Relaxed structures from a DFT study of interstitial O in amorphous In-Ga-Zn oxide (In:Ga:Zn = 1:1:2)

They can include metastable forms and reference structures, such as a clean host or a free molecule. Learned potentials proposed many of the starting structures, and made any amorphous part.

A periodic cell (Ga18In18O91Zn36), relaxed in r2SCAN:
163
Lattice="12.7859 0 0 0 12.7859 0 0 0 12.7859" pbc="T T T"
O 5.963 6.354 0.016
O 11.017 7.582 0.092
Ga 12.665 8.441 0.179
In 4.867 10.255 0.174
Zn 11.088 11.456 0.274
O 12.667 10.282 0.447
O 3.04 5.615 0.481
O 4.866 12.319 0.53
In 11.453 2.218 0.574
Zn 8.47 3.118 0.659
O 6.867 9.667 0.699
Zn 7.247 7.67 0.776
O 9.654 10.236 0.755
O 6.626 2.604 0.992
In 10.311 5.584 1.018
O 7.932 12.594 1.031
O 1.49 12.709 1.207
In 1.157 5.672 1.272
O 11.146 0.275 1.357
Ga 1.286 10.905 1.43
Zn 6.283 0.681 1.526
O 3.054 10.327 1.48
Ga 8.093 10.853 1.511
O 0.825 7.734 1.567
O 10.075 3.45 1.674
In 4.547 6.448 1.685
O 8.902 7.037 1.723
Zn 10.059 8.608 1.668
O 0.307 2.545 1.883
O 11.971 5.621 2.285
Zn 4.084 11.874 2.465
O 6.279 7.316 2.585
O 4.793 4.636 2.658
Zn 6.317 3.499 2.91
In 1.451 1.094 2.962
Ga 10.912 0.343 3.131
Zn 12.531 3.876 3.147
O 1.665 4.698 3.069
O 3.23 2.157 3.178
Zn 7.897 6.239 3.229
O 3.222 7.284 3.205
Zn 12.401 7.29 3.158
O 0.954 10.346 3.172
O 5.554 0.184 3.261
O 11.117 8.69 3.271
O 7.987 10.272 3.281
O 7.953 4.371 3.382
In 2.955 9.308 3.401
O 4.954 10.15 3.449
Ga 3.341 3.932 3.46
Zn 9.626 3.471 3.579
O 9.523 1.415 3.678
Ga 12.109 10.069 3.946
O 10.762 11.431 3.94
O 2.826 12.492 3.931
O 12.428 0.897 4.072
In 6.36 8.699 4.1
Zn 2.119 6.184 4.371
Ga 4.316 1.147 4.475
O 11.232 3.951 4.538
O 5.6 2.629 4.579
Ga 9.099 10.814 4.607
Zn 6.048 11.538 4.666
O 0.34 6.696 4.919
O 8.064 7.358 4.859
O 3.192 4.705 5.205
Ga 8.895 1.136 5.346
Zn 11.588 5.518 5.535
O 2.889 9.62 5.486
O 8.238 12.242 5.524
O 12.551 9.62 5.675
O 6.777 9.959 5.721
Zn 2.991 11.558 5.671
O 5.15 7.458 5.821
O 4.852 12.477 5.833
Ga 12.175 1.075 5.859
O 3.368 1.758 6.01
O 8.075 2.626 6.008
Zn 9.387 8.075 6.14
Ga 6.291 3.118 6.173
O 9.69 10.002 6.163
Zn 4.503 5.653 6.264
Zn 7.048 6.522 6.26
O 10.412 1.381 6.487
Ga 3.788 8.506 6.62
O 0.573 2.205 6.714
O 11.021 7.187 6.702
In 0.398 7.92 6.656
In 2.525 3.41 6.847
O 6.321 4.874 6.767
O 12.724 12.415 6.8
Zn 9.425 3.445 6.986
In 11.611 10.745 7.104
O 10.87 4.564 7.176
O 2.383 7.428 7.157
Zn 8.482 11.352 7.316
Ga 6.574 9.26 7.404
In 4.329 0.669 7.624
O 1.007 4.726 7.557
O 7.766 7.806 7.603
O 2.639 11.915 7.604
O 5.727 2.359 7.796
Zn 1.278 0.659 7.942
O 3.797 4.877 7.954
O 4.827 9.215 7.977
In 12.329 3.35 8.114
O 10.219 11.562 8.389
O 0.308 9.888 8.476
O 7.945 0.304 8.595
In 10 0.848 8.564
O 2.787 1.959 8.569
In 11.042 6.139 8.588
O 7.343 10.447 8.571
In 2.134 5.993 8.764
O 0.105 7.144 8.774
O 9.174 2.803 8.856
Ga 1.745 11.009 8.981
O 11.849 1.529 9.149
Zn 5.34 4.811 9.099
In 7.153 2.142 9.279
O 5.129 12.444 9.313
Zn 7.845 7.266 9.462
Zn 4.576 10.461 9.455
Ga 6.943 11.88 9.746
O 11.59 4.334 9.82
Ga 12.566 8.687 9.802
O 1.1 12.534 9.785
O 9.486 6.173 9.905
O 6.213 6.307 9.936
O 10.79 8.998 10.094
O 2.816 10.072 10.082
Ga 3.183 2.65 10.2
Zn 10.114 10.818 10.228
O 1.996 4.08 10.342
O 3.217 6.733 10.364
Ga 12.416 0.465 10.565
O 7.323 3.764 10.595
O 4.638 3.731 10.738
In 9.611 3.937 10.679
Zn 0.247 3.653 10.972
O 5.806 10.668 10.999
O 8.41 11.531 10.952
O 6.67 1.069 11.117
Zn 5.081 7.237 11.187
Zn 2.621 8.469 11.173
O 11.147 12.154 11.225
Zn 9.914 7.696 11.297
O 8.015 8.05 11.322
O 0.709 8.348 11.323
Zn 4.891 0.151 11.41
O 3.347 1.367 11.499
Zn 3.258 5.104 11.503
Zn 7.183 5.498 11.577
Zn 7.565 9.869 11.579
O 0.171 1.797 11.777
Zn 6.018 2.882 11.924
O 9.614 2.104 11.998
Zn 8.491 0.449 12.053
O 0.119 5.066 12.314
O 4.162 8.452 12.338
O 8.83 4.904 12.433
Zn 1.842 0.978 12.505
O 11.61 4.376 12.556

A periodic cell (Ga18In18O91Zn36), relaxed in HSE06:
163
Lattice="12.7859 0 0 0 12.7859 0 0 0 12.7859" pbc="T T T"
O 5.963 6.356 0.029
O 11.019 7.584 0.075
Ga 12.665 8.442 0.16
In 4.869 10.249 0.195
Zn 11.107 11.452 0.286
O 3.052 5.631 0.489
O 12.686 10.275 0.456
In 11.451 2.211 0.585
Zn 8.478 3.128 0.647
O 4.866 12.298 0.556
O 6.869 9.671 0.692
Zn 7.244 7.674 0.786
O 9.665 10.235 0.768
O 6.635 2.593 0.99
In 10.326 5.584 1.002
O 7.932 12.582 1.025
O 1.514 12.69 1.23
In 1.175 5.694 1.28
O 11.153 0.275 1.368
Zn 6.29 0.667 1.536
O 0.818 7.733 1.546
O 3.061 10.308 1.496
Ga 8.104 10.848 1.507
Ga 1.297 10.887 1.452
O 10.085 3.457 1.659
In 4.557 6.424 1.708
O 8.911 7.028 1.708
Zn 10.071 8.6 1.667
O 0.288 2.517 1.908
O 11.973 5.632 2.272
Zn 4.072 11.887 2.468
O 6.273 7.323 2.591
O 4.775 4.624 2.675
Zn 6.311 3.496 2.913
In 1.448 1.086 2.967
Ga 10.935 0.342 3.141
Zn 12.516 3.889 3.131
O 1.661 4.702 3.059
Zn 12.406 7.294 3.148
O 3.21 2.156 3.197
Zn 7.907 6.247 3.227
O 3.213 7.282 3.193
O 0.963 10.32 3.185
O 5.546 0.189 3.269
O 7.951 4.377 3.343
O 11.13 8.694 3.271
O 8.003 10.28 3.28
In 2.983 9.301 3.407
O 4.968 10.141 3.444
Ga 3.321 3.926 3.473
Zn 9.616 3.465 3.559
O 9.546 1.407 3.681
O 10.777 11.43 3.942
O 2.82 12.497 3.934
Ga 12.116 10.064 3.956
O 12.443 0.888 4.094
In 6.388 8.717 4.086
Zn 2.112 6.182 4.368
Ga 4.312 1.152 4.481
O 11.212 3.968 4.524
O 5.604 2.618 4.58
Ga 9.111 10.828 4.605
Zn 6.025 11.537 4.663
O 8.061 7.375 4.849
O 0.333 6.697 4.923
O 3.167 4.699 5.213
Ga 8.912 1.141 5.343
Zn 11.569 5.519 5.531
O 2.913 9.624 5.475
O 8.265 12.251 5.526
O 12.539 9.616 5.69
O 6.771 9.965 5.715
Zn 2.988 11.561 5.674
O 5.131 7.455 5.819
O 4.843 12.49 5.832
Ga 12.186 1.085 5.874
O 3.373 1.775 6.021
O 8.098 2.639 5.982
Zn 9.378 8.087 6.144
Ga 6.314 3.116 6.159
Zn 4.516 5.63 6.243
O 9.697 10.01 6.158
Zn 7.021 6.559 6.252
O 10.421 1.392 6.49
Ga 3.785 8.506 6.619
O 0.572 2.21 6.744
O 6.326 4.878 6.69
O 11.002 7.169 6.701
In 0.37 7.91 6.651
O 12.715 12.422 6.809
In 2.539 3.411 6.874
Zn 9.444 3.437 6.989
In 11.612 10.757 7.105
O 10.899 4.553 7.19
O 2.358 7.455 7.159
Zn 8.491 11.353 7.315
Ga 6.566 9.28 7.399
In 4.343 0.684 7.612
O 1.033 4.706 7.609
O 7.746 7.822 7.599
O 2.634 11.924 7.603
O 5.759 2.361 7.784
Zn 1.298 0.666 7.94
O 3.802 4.891 7.953
O 4.825 9.217 7.97
In 12.339 3.353 8.142
O 10.224 11.581 8.378
O 0.288 9.902 8.48
O 7.962 0.325 8.599
In 10.001 0.86 8.55
O 2.819 1.957 8.575
In 11.039 6.129 8.587
O 7.329 10.468 8.56
In 2.147 6.019 8.742
O 0.083 7.151 8.756
O 9.164 2.811 8.855
Ga 1.726 11.021 8.969
O 11.822 1.547 9.172
Zn 5.29 4.808 9.157
In 7.154 2.147 9.279
O 5.145 12.448 9.266
Zn 4.569 10.49 9.434
Zn 7.833 7.255 9.451
Ga 6.947 11.908 9.731
O 11.578 4.331 9.837
Ga 12.55 8.692 9.79
O 1.08 12.543 9.773
O 9.483 6.175 9.883
O 6.21 6.29 9.951
O 2.809 10.081 10.045
O 10.784 9.006 10.088
Ga 3.181 2.609 10.226
Zn 10.114 10.831 10.217
O 1.99 4.018 10.379
O 3.196 6.71 10.367
Ga 12.403 0.465 10.565
O 7.322 3.742 10.616
In 9.603 3.925 10.672
O 4.624 3.704 10.759
O 8.402 11.529 10.937
Zn 0.232 3.64 10.995
O 5.774 10.736 11.011
O 6.666 1.052 11.094
Zn 2.619 8.483 11.136
Zn 5.074 7.221 11.204
O 11.157 12.139 11.231
Zn 9.898 7.711 11.284
O 7.999 8.069 11.295
O 0.703 8.361 11.304
Zn 4.904 0.097 11.415
O 3.351 1.311 11.501
Zn 3.209 5.082 11.514
Zn 7.188 5.496 11.585
Zn 7.525 9.883 11.561
O 0.163 1.772 11.795
Zn 6.016 2.85 11.926
Zn 8.484 0.443 12.048
O 9.618 2.104 11.995
O 4.165 8.49 12.288
O 8.857 4.91 12.41
O 0.139 5.043 12.353
Zn 1.834 0.955 12.513
O 11.656 4.374 12.586

A periodic cell (Ga18In18O91Zn36, charge -1, net moment 1 μB), relaxed in HSE06:
163
Lattice="12.7859 0 0 0 12.7859 0 0 0 12.7859" pbc="T T T"
O 12.338 4.655 0
O 11.042 7.589 0.042
O 5.907 6.286 0.063
Ga 12.681 8.44 0.172
In 4.893 10.283 0.16
Zn 11.115 11.445 0.325
O 2.97 5.595 0.548
O 12.716 10.269 0.472
O 4.869 12.328 0.493
In 11.508 2.203 0.615
Zn 8.503 3.229 0.797
Zn 7.28 7.658 0.832
O 6.844 9.721 0.761
O 9.674 10.236 0.805
In 10.519 5.59 0.924
O 6.655 2.613 1.023
O 7.949 12.607 1.069
In 1.025 5.552 1.197
O 1.551 12.68 1.266
O 11.204 0.268 1.407
Zn 6.285 0.676 1.537
O 0.808 7.629 1.512
O 3.087 10.32 1.531
Ga 1.315 10.879 1.478
Ga 8.11 10.865 1.536
O 10.231 3.495 1.632
In 4.532 6.402 1.734
O 8.993 6.967 1.724
Zn 10.063 8.573 1.676
O 0.323 2.484 1.967
O 11.927 5.641 2.436
Zn 4.058 11.854 2.467
O 6.297 7.29 2.592
O 4.762 4.611 2.736
Zn 6.302 3.477 2.948
In 1.47 1.056 3.014
O 1.645 4.696 3.031
O 8.02 4.308 3.12
O 5.513 0.109 3.237
Ga 10.971 0.355 3.18
O 3.217 2.141 3.243
Zn 12.537 3.869 3.187
Zn 7.963 6.198 3.203
O 3.24 7.287 3.244
Zn 12.433 7.315 3.172
O 0.978 10.295 3.206
O 11.162 8.718 3.261
O 8.03 10.291 3.305
Ga 3.279 3.917 3.481
In 3.006 9.301 3.455
O 4.978 10.097 3.5
Zn 9.691 3.481 3.555
O 9.589 1.438 3.692
Ga 12.124 10.073 3.99
O 10.799 11.444 3.969
O 2.832 12.481 3.996
O 12.487 0.861 4.141
In 6.43 8.684 4.096
Zn 2.068 6.179 4.318
Ga 4.314 1.102 4.503
O 5.707 2.424 4.528
O 11.25 3.918 4.588
Ga 9.114 10.878 4.632
Zn 6.005 11.511 4.673
O 8.093 7.34 4.813
O 0.329 6.689 4.96
O 3.075 4.685 5.227
Ga 9 1.206 5.387
O 2.885 9.634 5.522
O 8.293 12.312 5.543
Zn 11.516 5.499 5.565
O 12.538 9.618 5.729
O 6.803 9.982 5.702
Zn 2.986 11.563 5.756
Ga 12.256 1.052 5.925
O 6.198 4.819 5.915
O 5.139 7.482 5.863
O 4.853 12.477 5.881
O 3.433 1.802 6.07
O 8.163 2.659 6.065
Ga 6.346 2.997 6.11
Zn 9.375 8.118 6.124
Zn 4.452 5.669 6.17
Zn 7.08 6.484 6.245
O 9.722 10.041 6.169
O 10.5 1.226 6.495
Ga 3.785 8.517 6.645
O 10.986 7.152 6.693
In 0.365 7.899 6.667
O 0.586 2.224 6.815
O 0.064 12.388 6.832
In 2.546 3.422 6.921
In 11.633 10.797 7.135
O 2.359 7.469 7.205
Zn 9.017 3.896 7.272
O 10.829 4.53 7.259
Zn 8.502 11.387 7.313
Ga 6.564 9.305 7.387
O 7.772 7.897 7.496
In 4.366 0.703 7.669
O 1.044 4.686 7.732
O 2.684 11.952 7.695
O 5.784 2.391 7.786
O 7.514 5.065 7.766
Zn 1.328 0.705 8.019
O 3.899 4.929 7.953
O 4.824 9.27 7.971
In 12.278 3.356 8.196
O 10.232 11.602 8.406
In 9.971 0.892 8.512
O 0.285 9.952 8.549
O 7.335 10.499 8.533
O 2.837 2.016 8.641
In 11.046 6.136 8.601
O 7.939 0.33 8.679
In 2.205 6.027 8.771
O 0.062 7.184 8.768
O 9.147 2.785 8.933
Zn 7.802 6.757 9.033
Ga 1.724 11.06 9.042
O 11.793 1.548 9.19
Zn 5.378 4.825 9.223
In 7.132 2.167 9.338
O 5.149 12.483 9.376
Zn 4.568 10.49 9.463
Ga 12.527 8.713 9.818
Ga 6.957 11.85 9.775
O 1.081 12.591 9.835
O 11.533 4.358 9.933
O 9.464 6.224 9.873
O 6.205 6.388 9.999
O 10.762 9.03 10.131
O 2.813 10.125 10.119
Zn 10.11 10.868 10.244
Ga 3.116 2.696 10.302
O 3.222 6.746 10.391
O 1.931 4.108 10.528
Ga 12.376 0.505 10.599
O 7.3 3.846 10.641
In 9.556 3.855 10.712
O 4.607 3.753 10.787
O 5.843 10.591 10.971
O 8.39 11.496 11.004
O 6.663 1.145 11.172
Zn 0.171 3.879 11.196
Zn 2.623 8.495 11.165
Zn 5.124 7.293 11.273
Zn 9.834 7.721 11.272
O 0.706 8.342 11.308
O 11.171 12.142 11.277
Zn 4.878 0.244 11.422
O 3.299 1.397 11.563
Zn 3.297 5.152 11.568
Zn 7.341 5.722 11.621
Zn 7.564 9.79 11.622
O 7.981 7.929 11.682
O 0.137 1.809 11.826
Zn 6.056 2.984 11.982
Zn 8.466 0.473 12.089
O 9.628 2.116 12.06
O 8.976 4.929 12.42
O 4.146 8.502 12.351
Zn 1.788 0.996 12.566

A periodic cell (Ga18In18O91Zn36, charge -2), relaxed in r2SCAN:
163
Lattice="12.7859 0 0 0 12.7859 0 0 0 12.7859" pbc="T T T"
O 12.279 4.612 0.024
O 5.887 6.28 0.024
O 11.03 7.592 0.105
In 4.863 10.283 0.149
Ga 12.674 8.435 0.172
Zn 11.086 11.455 0.321
O 12.698 10.278 0.415
O 2.915 5.588 0.546
O 4.859 12.345 0.482
In 11.506 2.227 0.59
Zn 8.497 3.159 0.742
O 6.823 9.75 0.772
O 9.652 10.254 0.821
Zn 7.242 7.691 0.87
O 6.638 2.633 1.016
In 10.463 5.574 0.953
O 7.94 12.648 1.038
In 0.982 5.538 1.227
O 1.52 12.696 1.258
O 11.205 0.28 1.398
Ga 1.286 10.897 1.44
Zn 6.264 0.695 1.512
O 0.797 7.64 1.532
O 3.057 10.33 1.501
Ga 8.082 10.909 1.547
O 10.184 3.465 1.644
In 4.499 6.431 1.685
O 8.963 6.973 1.741
Zn 10.033 8.582 1.68
O 0.361 2.497 1.923
O 11.906 5.627 2.459
Zn 4.07 11.816 2.485
O 6.26 7.289 2.587
O 4.764 4.622 2.681
Zn 6.298 3.489 2.921
In 1.479 1.062 3.023
O 1.641 4.681 3.065
O 5.524 0.107 3.219
Ga 10.958 0.364 3.174
O 3.245 2.143 3.236
Zn 12.546 3.827 3.185
O 7.989 4.327 3.227
Zn 7.932 6.211 3.212
O 3.214 7.292 3.213
Zn 12.414 7.314 3.191
O 0.935 10.325 3.172
O 11.133 8.713 3.261
O 7.949 10.416 3.32
In 2.931 9.307 3.447
Ga 3.306 3.926 3.481
O 4.919 10.084 3.502
Zn 9.65 3.464 3.559
O 9.544 1.415 3.676
Ga 12.095 10.078 3.983
O 10.781 11.456 3.971
O 2.835 12.476 3.984
O 12.472 0.895 4.135
In 6.235 8.552 4.234
Zn 2.108 6.177 4.342
Ga 4.353 1.101 4.494
O 5.716 2.462 4.522
O 11.239 3.848 4.545
Ga 9.087 10.887 4.632
Zn 6.056 11.477 4.627
O 8.054 7.346 4.805
O 0.355 6.671 4.942
O 3.168 4.712 5.224
Ga 8.98 1.18 5.384
Zn 11.593 5.44 5.507
O 2.766 9.673 5.513
O 8.252 12.304 5.572
O 12.519 9.615 5.71
O 6.773 9.959 5.705
Zn 2.984 11.58 5.745
O 4.968 7.573 5.778
Ga 12.263 1.074 5.935
O 4.876 12.444 5.854
O 3.456 1.769 6.059
O 8.174 2.656 6.056
Ga 6.356 3.057 6.106
Zn 9.331 8.136 6.117
O 6.241 4.855 6.233
Zn 4.557 5.73 6.188
O 9.698 10.051 6.172
Zn 7.528 6.209 6.289
O 10.492 1.21 6.489
O 10.958 7.143 6.564
In 0.273 7.869 6.683
Ga 3.672 8.573 6.65
O 0.663 2.189 6.808
O 0.073 12.377 6.812
In 2.641 3.431 6.909
Zn 9.294 3.749 7.139
In 11.624 10.794 7.13
O 11.121 4.408 7.152
O 2.272 7.541 7.276
Zn 8.476 11.366 7.328
Ga 6.508 9.267 7.388
O 7.726 7.907 7.498
In 4.394 0.669 7.662
O 1.14 4.683 7.684
O 8.719 5.491 7.652
O 2.695 11.912 7.706
O 5.787 2.357 7.762
Zn 1.348 0.673 8.011
O 3.911 4.972 7.979
O 4.756 9.29 7.967
In 12.45 3.344 8.279
In 10.775 6.057 8.435
O 10.22 11.581 8.422
In 9.989 0.878 8.535
O 7.289 10.486 8.53
O 2.86 2.004 8.647
O 0.262 9.898 8.554
O 7.934 0.305 8.691
O 12.685 7.098 8.745
In 2.18 6.05 8.78
O 9.164 2.771 8.91
Zn 7.9 6.706 9.011
Ga 1.707 11.005 9.045
O 11.854 1.5 9.157
In 7.141 2.168 9.313
Zn 5.292 4.887 9.31
O 5.133 12.476 9.418
Zn 4.542 10.477 9.479
Ga 12.468 8.621 9.802
Ga 6.938 11.824 9.776
O 1.099 12.552 9.84
O 11.515 4.323 9.922
O 6.245 6.428 9.944
O 9.519 6.241 10.092
O 10.742 9.061 10.195
O 2.796 10.101 10.164
Ga 3.095 2.703 10.306
Zn 10.099 10.874 10.268
O 3.246 6.75 10.396
O 7.255 3.908 10.55
O 1.896 4.121 10.51
Ga 12.398 0.488 10.6
In 9.533 3.924 10.675
O 4.571 3.779 10.828
O 5.832 10.536 10.969
O 8.369 11.494 11.016
O 6.656 1.197 11.185
Zn 0.136 3.912 11.197
Zn 5.139 7.312 11.239
Zn 2.599 8.471 11.203
Zn 9.845 7.74 11.335
O 0.683 8.261 11.296
O 11.13 12.186 11.286
Zn 4.876 0.288 11.432
O 3.286 1.421 11.584
Zn 3.265 5.165 11.577
Zn 7.382 5.805 11.61
Zn 7.567 9.787 11.645
O 0.145 1.82 11.805
O 7.973 7.934 11.759
O 9.609 2.127 12.029
Zn 6.071 3.046 11.965
Zn 8.47 0.485 12.058
O 4.132 8.457 12.387
O 8.902 4.885 12.466
Zn 1.779 1.035 12.589

A periodic cell (Ga18In18O91Zn36, charge -2), relaxed in HSE06:
163
Lattice="12.7859 0 0 0 12.7859 0 0 0 12.7859" pbc="T T T"
O 12.333 4.723 0.016
O 5.9 6.291 0.039
O 11.034 7.614 0.096
Ga 12.681 8.44 0.153
In 4.87 10.279 0.157
Zn 11.098 11.431 0.325
O 12.72 10.276 0.421
O 2.939 5.616 0.549
O 4.851 12.325 0.486
In 11.47 2.154 0.604
Zn 8.498 3.211 0.774
O 6.824 9.753 0.774
O 9.649 10.25 0.829
In 10.502 5.589 0.93
Zn 7.25 7.697 0.868
O 6.642 2.621 1.013
O 7.931 12.637 1.037
In 1.012 5.585 1.232
O 1.544 12.686 1.277
O 11.205 0.24 1.432
Zn 6.261 0.682 1.515
O 0.795 7.661 1.523
O 3.062 10.318 1.513
Ga 1.295 10.888 1.46
O 10.229 3.473 1.623
Ga 8.087 10.906 1.554
In 4.519 6.405 1.705
O 8.976 6.973 1.725
Zn 10.048 8.58 1.685
O 0.327 2.465 1.921
O 11.907 5.65 2.455
Zn 4.04 11.836 2.472
O 6.257 7.286 2.594
O 4.751 4.607 2.699
Zn 6.293 3.478 2.924
In 1.469 1.064 3.024
O 1.637 4.68 3.045
Zn 12.519 3.842 3.139
O 8.002 4.317 3.133
O 5.502 0.103 3.217
Ga 10.977 0.354 3.206
Zn 7.944 6.21 3.192
O 3.207 7.286 3.2
Zn 12.416 7.329 3.186
O 0.943 10.309 3.185
O 3.223 2.143 3.252
O 11.142 8.729 3.269
O 7.968 10.445 3.328
In 2.95 9.295 3.445
Zn 9.655 3.456 3.536
Ga 3.287 3.92 3.486
O 4.928 10.057 3.5
O 9.565 1.409 3.686
Ga 12.107 10.079 4.002
O 10.8 11.457 4.007
O 2.823 12.487 3.986
O 12.486 0.898 4.158
In 6.222 8.526 4.247
Zn 2.097 6.172 4.332
Ga 4.347 1.099 4.496
O 5.724 2.443 4.522
O 11.23 3.865 4.529
Ga 9.095 10.899 4.646
Zn 6.021 11.453 4.612
O 8.043 7.328 4.802
O 0.353 6.678 4.944
O 3.136 4.701 5.226
Ga 8.995 1.19 5.39
Zn 11.576 5.442 5.503
O 2.788 9.675 5.499
O 8.286 12.315 5.593
O 12.518 9.615 5.731
O 6.764 9.945 5.695
Zn 2.979 11.582 5.743
O 4.942 7.56 5.765
O 4.867 12.45 5.849
Ga 12.269 1.088 5.953
O 8.186 2.672 6.035
O 3.469 1.787 6.068
Ga 6.366 3.045 6.1
Zn 9.315 8.137 6.112
O 6.238 4.842 6.174
Zn 4.556 5.707 6.156
O 9.701 10.048 6.177
Zn 7.514 6.202 6.295
O 10.5 1.245 6.498
O 10.942 7.132 6.555
Ga 3.669 8.572 6.645
In 0.248 7.86 6.677
O 0.659 2.2 6.837
O 0.055 12.388 6.826
In 2.64 3.428 6.925
In 11.626 10.801 7.135
Zn 9.3 3.747 7.154
O 11.132 4.415 7.17
O 2.253 7.56 7.27
Zn 8.487 11.368 7.338
Ga 6.51 9.275 7.383
O 7.708 7.903 7.497
O 8.714 5.49 7.645
In 4.404 0.679 7.65
O 1.159 4.663 7.741
O 2.685 11.925 7.7
O 5.817 2.35 7.759
Zn 1.361 0.683 8.015
O 3.912 4.98 7.96
O 4.76 9.279 7.957
In 12.444 3.352 8.302
In 10.761 6.062 8.426
O 10.229 11.6 8.414
In 9.992 0.888 8.526
O 7.278 10.498 8.521
O 2.887 2.004 8.649
O 0.245 9.923 8.566
O 7.951 0.316 8.704
In 2.204 6.071 8.747
O 12.654 7.12 8.723
O 9.161 2.768 8.917
Zn 7.897 6.703 9.011
Ga 1.696 11.022 9.037
O 11.838 1.511 9.173
In 7.147 2.166 9.32
Zn 5.251 4.893 9.329
O 5.139 12.478 9.384
Zn 4.546 10.489 9.462
Ga 12.456 8.632 9.792
Ga 6.941 11.837 9.77
O 1.092 12.565 9.838
O 11.503 4.302 9.944
O 6.248 6.399 9.954
O 9.524 6.248 10.076
O 2.795 10.106 10.123
O 10.739 9.073 10.195
Ga 3.098 2.675 10.32
Zn 10.103 10.891 10.26
O 3.232 6.725 10.386
Ga 12.391 0.489 10.6
O 7.283 3.875 10.584
O 1.89 4.059 10.559
In 9.536 3.9 10.689
O 4.568 3.762 10.829
O 5.824 10.583 10.972
O 8.369 11.495 11.006
O 6.642 1.176 11.167
Zn 0.119 3.899 11.231
Zn 2.602 8.478 11.159
Zn 5.147 7.296 11.253
Zn 9.838 7.749 11.327
O 0.682 8.279 11.277
O 11.147 12.176 11.295
Zn 4.87 0.252 11.423
O 3.281 1.388 11.587
Zn 3.226 5.142 11.578
Zn 7.394 5.799 11.617
Zn 7.55 9.802 11.644
O 7.963 7.946 11.739
O 0.118 1.802 11.833
O 9.607 2.118 12.047
Zn 6.072 3.019 11.964
Zn 8.444 0.485 12.062
O 4.138 8.493 12.33
O 8.938 4.896 12.46
Zn 1.766 1.034 12.602
